Relaxed structures from a DFT study of CH2NC(CH3)NCH adsorbed on Ni-terminated δ-Ni2Si(100) (axes b < a < c)

They can include metastable forms and reference structures, such as a clean host or a free molecule. Learned potentials proposed many of the starting structures, and made any amorphous part.

A slab (C4H6N2Ni48Si24), relaxed in rev-vdW-DF2 with the first 32 atoms held:
84
Lattice="10.2355 0 0 -0.551 10.2207 0 0 0 25" pbc="T T F"
Ni 0.311 1.679 6
Ni 7.85 4.234 6
Ni 5.154 6.789 6
Ni 2.457 9.344 6
Ni 4.737 0.949 6.646
Ni 2.041 3.504 6.646
Ni 9.58 6.059 6.646
Ni 6.883 8.614 6.646
Si 9.008 0.055 6.872
Si 6.311 2.61 6.872
Si 3.615 5.165 6.872
Si 0.918 7.72 6.872
Si 2.542 1.332 7.232
Si -0.155 3.887 7.232
Si 7.384 6.443 7.232
Si 4.687 8.998 7.232
Ni 8.507 2.226 7.459
Ni 5.81 4.782 7.459
Ni 3.114 7.337 7.459
Ni 0.417 9.892 7.459
Ni 6.777 0.401 8.104
Ni 4.081 2.956 8.104
Ni 1.384 5.511 8.104
Ni 8.923 8.067 8.104
Ni 0.762 2.154 8.508
Ni 8.3 4.709 8.508
Ni 5.604 7.264 8.508
Ni 2.907 9.819 8.508
Ni 9.268 0.329 9.154
Ni 6.571 2.884 9.154
Ni 3.874 5.439 9.154
Ni 1.178 7.994 9.154
Si 5.005 1.214 9.332
Si 2.292 3.775 9.355
Si 9.823 6.341 9.354
Si 7.148 8.882 9.366
Si 6.058 5.043 9.715
Si 8.739 2.47 9.799
Si 3.341 7.588 9.769
Si 0.648 10.139 9.788
Ni 2.796 1.603 9.916
Ni 0.081 4.134 9.922
Ni 4.926 9.245 9.938
Ni 7.622 6.688 9.96
Ni 7.224 0.821 10.529
Ni 9.346 8.516 10.543
Ni 4.613 3.406 10.631
Ni 1.709 6.006 10.557
Ni 5.223 6.798 11.036
Ni 2.498 9.394 11.024
Ni 0.384 1.721 11.062
Ni 7.751 4.25 11.082
Ni 4.737 0.942 11.571
Ni 2.06 3.474 11.647
Ni 9.539 6.007 11.6
Ni 6.858 8.59 11.6
Si 3.609 5.216 11.65
Si 2.571 1.236 12.212
Ni 8.503 2.171 12.214
Si 6.271 2.543 12.155
Si 10.008 3.875 12.209
Ni 3.083 7.339 12.193
Ni 0.394 9.841 12.243
Si 7.345 6.404 12.295
Si 0.825 7.614 12.302
Si 4.677 8.992 12.275
Si 8.394 10.185 12.303
Ni 5.728 4.799 12.58
Ni 6.745 0.38 12.906
Ni 8.871 8.011 12.91
Ni 1.4 5.429 12.985
Ni 3.957 2.865 13.115
C 2.231 3.575 13.767
H 1.462 2.939 14.229
N 4.679 4.232 14.413
N 2.433 4.742 14.506
C 6.013 4.596 14.556
H 6.713 3.771 14.717
C 3.678 5.11 14.779
H 4.607 7.051 14.897
H 6.242 5.513 15.107
C 3.946 6.397 15.488
H 2.998 6.92 15.658
H 4.436 6.213 16.458

A slab (C4H6N2Ni48Si24), relaxed in rev-vdW-DF2 with the first 32 atoms held:
84
Lattice="10.2355 0 0 -0.551 10.2207 0 0 0 25" pbc="T T F"
Ni 0.311 1.679 6
Ni 7.85 4.234 6
Ni 5.154 6.789 6
Ni 2.457 9.344 6
Ni 4.737 0.949 6.646
Ni 2.041 3.504 6.646
Ni 9.58 6.059 6.646
Ni 6.883 8.614 6.646
Si 9.008 0.055 6.872
Si 6.311 2.61 6.872
Si 3.615 5.165 6.872
Si 0.918 7.72 6.872
Si 2.542 1.332 7.232
Si -0.155 3.887 7.232
Si 7.384 6.443 7.232
Si 4.687 8.998 7.232
Ni 8.507 2.226 7.459
Ni 5.81 4.782 7.459
Ni 3.114 7.337 7.459
Ni 0.417 9.892 7.459
Ni 6.777 0.401 8.104
Ni 4.081 2.956 8.104
Ni 1.384 5.511 8.104
Ni 8.923 8.067 8.104
Ni 0.762 2.154 8.508
Ni 8.3 4.709 8.508
Ni 5.604 7.264 8.508
Ni 2.907 9.819 8.508
Ni 9.268 0.329 9.154
Ni 6.571 2.884 9.154
Ni 3.874 5.439 9.154
Ni 1.178 7.994 9.154
Si 5.007 1.205 9.341
Si 2.286 3.765 9.282
Si 9.821 6.34 9.322
Si 7.138 8.889 9.363
Si 6.056 5.036 9.747
Si 3.36 7.597 9.74
Si 8.742 2.474 9.795
Si 0.655 10.146 9.795
Ni 2.79 1.587 9.915
Ni 0.082 4.15 9.907
Ni 7.615 6.694 9.949
Ni 4.925 9.242 9.962
Ni 7.216 0.833 10.535
Ni 9.321 8.539 10.524
Ni 4.588 3.363 10.572
Ni 1.783 6.024 10.567
Ni 5.16 6.798 11.037
Ni 0.389 1.774 11.053
Ni 7.802 4.262 11.074
Ni 2.496 9.276 11.094
Ni 2.043 3.543 11.518
Ni 4.688 0.922 11.575
Ni 9.554 6.02 11.554
Ni 6.846 8.574 11.601
Si 3.625 5.148 11.773
Si 0.846 7.699 12.086
Si 2.533 1.348 12.242
Ni 8.509 2.187 12.221
Si 6.269 2.536 12.157
Si -0.175 3.895 12.236
Ni 0.375 9.91 12.207
Si 7.364 6.413 12.282
Si 4.649 8.952 12.306
Si 8.367 10.183 12.317
Ni 5.748 4.763 12.498
Ni 3.101 7.224 12.523
Ni 6.72 0.37 12.879
Ni 8.912 8.013 12.875
Ni 4.049 2.976 12.97
Ni 1.333 5.562 13.004
C 2.546 6.586 14.26
C 5.167 4.821 14.439
H 4.898 5.869 14.649
N 4.172 3.858 14.709
H 1 3.075 14.94
C 2.871 4.176 14.891
H 6.126 4.516 14.882
N 2.356 5.426 14.871
H 2.306 7.459 14.894
H 2.457 2.132 15.392
C 1.969 3.11 15.456
H 1.775 3.347 16.514

A slab (C4H6N2Ni48Si24), relaxed in rev-vdW-DF2 with the first 32 atoms held:
84
Lattice="10.2355 0 0 -0.551 10.2207 0 0 0 25" pbc="T T F"
Ni 0.311 1.679 6
Ni 7.85 4.234 6
Ni 5.154 6.789 6
Ni 2.457 9.344 6
Ni 4.737 0.949 6.646
Ni 2.041 3.504 6.646
Ni 9.58 6.059 6.646
Ni 6.883 8.614 6.646
Si 9.008 0.055 6.872
Si 6.311 2.61 6.872
Si 3.615 5.165 6.872
Si 0.918 7.72 6.872
Si 2.542 1.332 7.232
Si -0.155 3.887 7.232
Si 7.384 6.443 7.232
Si 4.687 8.998 7.232
Ni 8.507 2.226 7.459
Ni 5.81 4.782 7.459
Ni 3.114 7.337 7.459
Ni 0.417 9.892 7.459
Ni 6.777 0.401 8.104
Ni 4.081 2.956 8.104
Ni 1.384 5.511 8.104
Ni 8.923 8.067 8.104
Ni 0.762 2.154 8.508
Ni 8.3 4.709 8.508
Ni 5.604 7.264 8.508
Ni 2.907 9.819 8.508
Ni 9.268 0.329 9.154
Ni 6.571 2.884 9.154
Ni 3.874 5.439 9.154
Ni 1.178 7.994 9.154
Si 2.292 3.765 9.251
Si 4.998 1.218 9.373
Si 9.834 6.339 9.366
Si 7.143 8.891 9.354
Si 8.735 2.46 9.796
Si 6.051 5.027 9.776
Si 3.33 7.596 9.789
Si 0.646 10.126 9.769
Ni 2.776 1.577 9.915
Ni 0.073 4.133 9.905
Ni 7.629 6.702 9.936
Ni 4.919 9.245 9.939
Ni 7.165 0.852 10.535
Ni 1.772 5.947 10.544
Ni 4.529 3.361 10.552
Ni 9.386 8.541 10.576
Ni 7.904 4.286 11.028
Ni 5.192 6.844 11.035
Ni 2.457 9.432 11.048
Ni 0.364 1.647 11.058
Ni 2.019 3.484 11.45
Ni 4.683 0.952 11.634
Ni 9.591 5.987 11.613
Ni 6.861 8.594 11.581
Si 3.605 5.178 11.939
Ni 8.463 2.205 12.201
Si -0.138 3.829 12.232
Ni 5.816 4.76 12.201
Ni 3.077 7.359 12.201
Si 8.399 10.206 12.226
Si 2.524 1.352 12.28
Si 6.211 2.538 12.331
Si 7.372 6.416 12.26
Si 0.836 7.544 12.338
Si 4.667 9.01 12.277
Ni 0.384 9.754 12.416
Ni 6.759 0.366 12.902
Ni 3.977 3.11 12.933
Ni 8.849 7.981 12.916
Ni 1.504 5.391 12.992
C 1.217 0.215 14.126
N 1.964 1.31 14.08
N 2.746 3.421 14.428
C 2.434 4.783 14.718
H 3.336 5.393 14.834
C 1.984 2.444 14.879
H 0.182 10.168 15.079
H 1.731 4.931 15.55
H 0.022 2.96 15.557
C 0.975 2.575 15.968
H 0.766 1.598 16.424
H 1.317 3.262 16.75

A slab (C4H6N2Ni48Si24), relaxed in rev-vdW-DF2 with the first 32 atoms held:
84
Lattice="10.2355 0 0 -0.551 10.2207 0 0 0 25" pbc="T T F"
Ni 0.311 1.679 6
Ni 7.85 4.234 6
Ni 5.154 6.789 6
Ni 2.457 9.344 6
Ni 4.737 0.949 6.646
Ni 2.041 3.504 6.646
Ni 9.58 6.059 6.646
Ni 6.883 8.614 6.646
Si 9.008 0.055 6.872
Si 6.311 2.61 6.872
Si 3.615 5.165 6.872
Si 0.918 7.72 6.872
Si 2.542 1.332 7.232
Si -0.155 3.887 7.232
Si 7.384 6.443 7.232
Si 4.687 8.998 7.232
Ni 8.507 2.226 7.459
Ni 5.81 4.782 7.459
Ni 3.114 7.337 7.459
Ni 0.417 9.892 7.459
Ni 6.777 0.401 8.104
Ni 4.081 2.956 8.104
Ni 1.384 5.511 8.104
Ni 8.923 8.067 8.104
Ni 0.762 2.154 8.508
Ni 8.3 4.709 8.508
Ni 5.604 7.264 8.508
Ni 2.907 9.819 8.508
Ni 9.268 0.329 9.154
Ni 6.571 2.884 9.154
Ni 3.874 5.439 9.154
Ni 1.178 7.994 9.154
Si 5.001 1.214 9.34
Si 2.295 3.772 9.342
Si 9.833 6.327 9.342
Si 7.134 8.892 9.341
Si 8.742 2.474 9.786
Si 6.038 5.029 9.781
Si 3.346 7.581 9.766
Si 0.651 10.132 9.781
Ni 2.779 1.573 9.925
Ni 0.084 4.139 9.945
Ni 7.612 6.693 9.925
Ni 4.923 9.246 9.936
Ni 4.516 3.366 10.52
Ni 9.309 8.523 10.52
Ni 7.203 0.85 10.57
Ni 1.823 5.975 10.558
Ni 0.359 1.708 11.033
Ni 7.877 4.283 11.033
Ni 5.156 6.845 11.063
Ni 2.513 9.348 11.065
Ni 4.751 0.902 11.578
Ni 1.989 3.466 11.575
Ni 9.544 6.006 11.575
Ni 6.836 8.626 11.579
Si 3.552 5.041 12.073
Si 0.799 7.652 12.074
Si 8.968 0.008 12.248
Ni 8.509 2.228 12.202
Si 6.267 2.569 12.245
Ni 5.781 4.763 12.21
Ni 0.399 9.862 12.21
Si 2.551 1.292 12.255
Si -0.157 3.886 12.31
Si 7.343 6.45 12.254
Ni 3.026 7.242 12.349
Si 4.617 8.922 12.285
Ni 4.051 2.915 12.866
Ni 8.884 8.035 12.866
Ni 6.8 0.428 12.97
Ni 1.391 5.522 12.995
N 3.092 7.312 14.234
N 4.634 8.944 14.169
C 5.523 9.888 14.488
C 2.143 6.314 14.671
C 3.841 8.11 14.938
H 2.632 5.501 15.232
H 1.312 6.759 15.242
H 5.692 10.077 15.564
C 3.893 8.168 16.426
H 4.902 7.91 16.783
H 3.667 9.185 16.78
H 3.17 7.469 16.862

A slab (C4H6N2Ni48Si24), relaxed in rev-vdW-DF2 with the first 32 atoms held:
84
Lattice="10.2355 0 0 -0.551 10.2207 0 0 0 25" pbc="T T F"
Ni 0.311 1.679 6
Ni 7.85 4.234 6
Ni 5.154 6.789 6
Ni 2.457 9.344 6
Ni 4.737 0.949 6.646
Ni 2.041 3.504 6.646
Ni 9.58 6.059 6.646
Ni 6.883 8.614 6.646
Si 9.008 0.055 6.872
Si 6.311 2.61 6.872
Si 3.615 5.165 6.872
Si 0.918 7.72 6.872
Si 2.542 1.332 7.232
Si -0.155 3.887 7.232
Si 7.384 6.443 7.232
Si 4.687 8.998 7.232
Ni 8.507 2.226 7.459
Ni 5.81 4.782 7.459
Ni 3.114 7.337 7.459
Ni 0.417 9.892 7.459
Ni 6.777 0.401 8.104
Ni 4.081 2.956 8.104
Ni 1.384 5.511 8.104
Ni 8.923 8.067 8.104
Ni 0.762 2.154 8.508
Ni 8.3 4.709 8.508
Ni 5.604 7.264 8.508
Ni 2.907 9.819 8.508
Ni 9.268 0.329 9.154
Ni 6.571 2.884 9.154
Ni 3.874 5.439 9.154
Ni 1.178 7.994 9.154
Si 5.007 1.214 9.335
Si 2.287 3.777 9.29
Si 9.832 6.332 9.331
Si 7.142 8.887 9.349
Si 8.732 2.462 9.781
Si 6.046 5.012 9.792
Si 3.341 7.584 9.777
Si 0.637 10.14 9.791
Ni 2.787 1.58 9.871
Ni 0.077 4.142 9.939
Ni 7.62 6.691 9.922
Ni 4.919 9.238 9.931
Ni 7.183 0.816 10.525
Ni 9.346 8.51 10.536
Ni 4.498 3.376 10.589
Ni 1.781 5.979 10.565
Ni 5.199 6.815 11.042
Ni 2.489 9.398 11.039
Ni 0.355 1.749 11.061
Ni 7.909 4.276 11.065
Ni 2.015 3.51 11.502
Ni 4.698 0.954 11.575
Ni 9.612 6.039 11.566
Ni 6.864 8.581 11.582
Si 3.592 5.142 11.987
Si 2.529 1.353 12.17
Ni 8.44 2.145 12.182
Si 6.235 2.529 12.224
Si 7.4 6.414 12.243
Ni 3.1 7.336 12.216
Si 0.866 7.696 12.204
Ni 0.386 9.894 12.225
Si 9.991 3.813 12.285
Ni 5.808 4.75 12.255
Si 4.668 8.997 12.257
Si 8.378 10.177 12.308
Ni 6.724 0.359 12.896
Ni 8.905 8.02 12.898
Ni 4.059 3.014 13.047
Ni 1.437 5.524 12.977
C 0.145 4.442 14.031
N 1.424 4.335 14.527
H 0.447 1.839 14.64
H 9.639 4.989 14.629
H 3.803 5.242 14.649
C 4.237 4.235 14.697
C 2.085 3.233 14.843
N 3.457 3.142 14.943
H 5.259 4.17 15.083
H 1.981 1.142 15.284
C 1.322 2.018 15.282
H 0.954 2.18 16.309
